Relaxed structures: P63/mmc Pt2B(0001) on Pna21 ZnSiN2(120)

8 cells of Pt2B(0001) on 1 of ZnSiN2(120), with [1-100] along [001]; the film is strained by +4.2% and −0.9% in the plane and −1.3% along its normal. The learned potential PET-MAD placed the film on the substrate, for up to three pairs of terminations. DFT then relaxed up to 6 Å on each side of the interface, with the rest of the substrate held and the rest of the film rigid, and the same atoms of each slab alone.

The interface (24 B, 56 N, 48 Pt, 28 Si and 28 Zn atoms), relaxed in r2SCAN+rVV10:
184
Lattice="5.0186 0 0 0 12.1801 0 0 0 46.08" pbc="T T F"
N 3.226 1.043 6.951
N 2.989 9.903 7.076
N 3.272 4.251 7.301
Zn 4.835 10.135 7.34
N 2.982 7.072 7.429
Zn 4.889 7.108 7.447
Si 4.744 1.057 7.492
Si 4.874 4.069 7.537
Zn 2.453 11.614 7.733
N 0.506 2.55 7.846
Zn 2.483 2.528 7.936
N 0.78 5.401 7.943
Si 2.527 5.587 8.076
Si 2.53 8.623 8.058
N 0.499 11.882 8.159
N 0.771 8.619 8.291
N 3.276 8.717 9.681
N 2.964 5.449 9.793
Zn 4.989 5.671 9.947
Si 5.004 8.747 9.854
Si 5.011 11.761 9.866
N 3.297 11.938 9.928
Zn 4.992 2.558 9.997
N 2.98 2.573 10.06
N 0.497 10.257 10.563
N 0.783 0.885 10.698
Zn 2.534 10.252 10.731
Si 2.529 1.035 10.77
Si 2.513 4.092 10.78
Zn 2.518 7.208 10.752
N 0.488 7.387 10.839
N 0.766 4.111 10.963
N 3.28 4.243 12.332
N 2.985 0.962 12.468
Si 5.015 4.251 12.518
Si 5.015 7.296 12.518
Zn 0 10.291 12.544
Zn 0 1.159 12.55
N 3.28 7.456 12.613
N 2.985 10.27 12.756
N 0.476 5.775 13.231
Zn 2.51 2.705 13.437
Zn 2.51 5.754 13.443
N 0.771 8.589 13.374
N 0.476 2.902 13.519
Si 2.506 8.749 13.469
Si 2.506 11.793 13.468
N 0.771 11.801 13.655
N 3.28 11.934 15.013
N 2.985 8.653 15.149
Si 5.015 2.806 15.198
Zn 0 5.801 15.225
Zn 0 8.85 15.231
Si 5.015 11.942 15.199
N 3.28 2.966 15.293
N 2.985 5.78 15.437
N 0.476 1.286 15.911
Zn 2.51 1.264 16.123
N 0.771 4.099 16.055
Si 2.506 7.304 16.149
Zn 2.51 10.396 16.117
Si 2.506 4.26 16.15
N 0.476 10.593 16.199
N 0.771 7.312 16.335
N 3.28 7.445 17.694
N 2.985 4.164 17.829
Zn 0 1.312 17.905
Zn 0 4.361 17.911
Si 5.015 7.453 17.88
Si 5.015 10.497 17.879
N 3.28 10.657 17.974
N 2.985 1.291 18.117
N 0.476 8.976 18.592
N 0.771 11.79 18.735
Si 2.506 2.814 18.83
Zn 2.51 5.907 18.798
Zn 2.51 8.955 18.804
Si 2.506 11.95 18.831
N 0.476 6.104 18.88
N 0.771 2.822 19.016
N 3.284 2.952 20.378
N 2.991 11.879 20.515
Si 0.002 2.965 20.57
Si 0.002 6.014 20.557
N 3.285 6.181 20.629
Zn 0.007 9.014 20.59
Zn 0.005 12.062 20.596
N 2.99 9.005 20.775
N 0.482 4.489 21.27
Zn 2.51 4.489 21.444
N 0.777 7.311 21.396
Zn 2.521 1.433 21.503
Si 2.506 7.48 21.468
Si 2.512 10.52 21.503
N 0.485 1.625 21.604
N 0.777 10.538 21.694
N 3.303 10.652 23.043
N 3.018 7.399 23.128
Si 0.014 1.517 23.292
Zn 0.006 4.505 23.278
Zn 0.004 7.556 23.3
Si 0.017 10.631 23.258
N 3.302 1.721 23.379
N 3.018 4.552 23.415
N 0.506 12.159 23.984
N 0.802 2.817 24.134
Si 2.485 6.081 24.128
Si 2.543 3.062 24.216
Zn 2.538 9.083 24.153
N 0.532 9.267 24.166
Zn 2.561 12.126 24.204
N 0.773 6.01 24.267
Pt 0.398 8.994 26.216
Pt 0.35 12.014 26.161
Pt 0.4 2.794 26.253
Pt 0.464 5.848 26.302
Pt 2.949 7.096 26.309
Pt 2.85 1.282 26.434
Pt 2.886 4.089 26.408
Pt 2.887 10.447 26.391
B 4.652 7.387 27.636
B 2.12 8.847 27.617
B 4.592 10.407 27.634
B 4.59 1.285 27.651
B 4.644 4.348 27.68
B 2.1 11.915 27.744
B 2.138 5.806 27.812
B 2.151 2.775 27.934
Pt 0.411 8.912 28.927
Pt 0.362 11.916 28.894
Pt 0.362 2.779 28.954
Pt 0.4 5.879 28.995
Pt 2.933 7.438 29.009
Pt 2.908 1.197 29.145
Pt 2.954 4.361 29.108
Pt 2.899 10.377 29.098
Pt 4.656 1.255 31.376
Pt 2.147 2.777 31.376
Pt 4.656 4.3 31.376
Pt 2.147 5.822 31.376
Pt 4.656 7.345 31.376
Pt 2.147 8.867 31.376
Pt 4.656 10.39 31.376
Pt 2.147 11.912 31.376
B 2.944 1.254 32.74
B 0.435 2.776 32.74
B 2.944 4.299 32.74
B 0.435 5.821 32.74
B 2.944 7.344 32.74
B 0.435 8.866 32.74
B 2.944 10.389 32.74
B 0.435 11.911 32.74
Pt 4.658 1.253 34.104
Pt 2.149 2.775 34.104
Pt 4.658 4.298 34.104
Pt 2.149 5.82 34.104
Pt 4.658 7.343 34.104
Pt 2.149 8.866 34.104
Pt 4.658 10.388 34.104
Pt 2.149 11.91 34.104
Pt 2.927 1.254 36.439
Pt 0.417 2.776 36.439
Pt 2.927 4.299 36.439
Pt 0.417 5.821 36.439
Pt 2.927 7.344 36.439
Pt 0.417 8.866 36.439
Pt 2.927 10.389 36.439
Pt 0.417 11.911 36.439
B 4.637 1.247 37.874
B 2.127 2.769 37.874
B 4.637 4.292 37.874
B 2.127 5.814 37.874
B 4.637 7.337 37.874
B 2.127 8.859 37.874
B 4.637 10.382 37.874
B 2.127 11.904 37.874
Pt 2.913 1.24 39.174
Pt 0.404 2.763 39.174
Pt 2.913 4.286 39.174
Pt 0.404 5.808 39.174
Pt 2.913 7.331 39.174
Pt 0.404 8.853 39.174
Pt 2.913 10.376 39.174
Pt 0.404 11.898 39.174

The strained slab of P63/mmc Pt2B(0001) alone (24 B and 48 Pt atoms), relaxed in r2SCAN+rVV10:
72
Lattice="5.0186 0 0 0 12.1801 0 0 0 25.92" pbc="T T F"
Pt 2.936 1.285 6.498
Pt 0.425 2.805 6.498
Pt 2.933 4.329 6.497
Pt 0.426 5.849 6.498
Pt 2.936 7.373 6.497
Pt 0.426 8.898 6.498
Pt 2.935 10.418 6.497
Pt 0.426 11.943 6.498
B 4.672 1.289 7.824
B 2.163 2.812 7.821
B 4.672 4.334 7.82
B 2.163 5.858 7.822
B 4.673 7.379 7.819
B 2.164 8.902 7.821
B 4.672 10.425 7.821
B 2.163 11.947 7.82
Pt 2.97 1.299 9.263
Pt 0.461 2.824 9.263
Pt 2.973 4.345 9.262
Pt 0.462 5.87 9.263
Pt 2.97 7.39 9.263
Pt 0.461 8.911 9.262
Pt 2.97 10.435 9.263
Pt 0.461 11.956 9.263
Pt 4.704 1.301 11.597
Pt 2.194 2.824 11.597
Pt 4.704 4.346 11.597
Pt 2.194 5.869 11.597
Pt 4.704 7.391 11.597
Pt 2.194 8.914 11.597
Pt 4.704 10.436 11.597
Pt 2.194 11.959 11.597
B 2.991 1.3 12.961
B 0.482 2.822 12.961
B 2.991 4.345 12.961
B 0.482 5.867 12.961
B 2.991 7.39 12.961
B 0.482 8.912 12.961
B 2.991 10.435 12.961
B 0.482 11.957 12.961
Pt 4.705 1.299 14.325
Pt 2.196 2.822 14.325
Pt 4.705 4.344 14.325
Pt 2.196 5.867 14.325
Pt 4.705 7.389 14.325
Pt 2.196 8.912 14.325
Pt 4.705 10.434 14.325
Pt 2.196 11.957 14.325
Pt 2.974 1.3 16.66
Pt 0.465 2.822 16.66
Pt 2.974 4.345 16.66
Pt 0.465 5.867 16.66
Pt 2.974 7.39 16.66
Pt 0.465 8.912 16.66
Pt 2.974 10.435 16.66
Pt 0.465 11.957 16.66
B 4.684 1.293 18.095
B 2.175 2.815 18.095
B 4.684 4.338 18.095
B 2.175 5.86 18.095
B 4.684 7.383 18.095
B 2.175 8.905 18.095
B 4.684 10.428 18.095
B 2.175 11.95 18.095
Pt 2.96 1.287 19.395
Pt 0.451 2.809 19.395
Pt 2.96 4.332 19.395
Pt 0.451 5.854 19.395
Pt 2.96 7.377 19.395
Pt 0.451 8.899 19.395
Pt 2.96 10.422 19.395
Pt 0.451 11.944 19.395
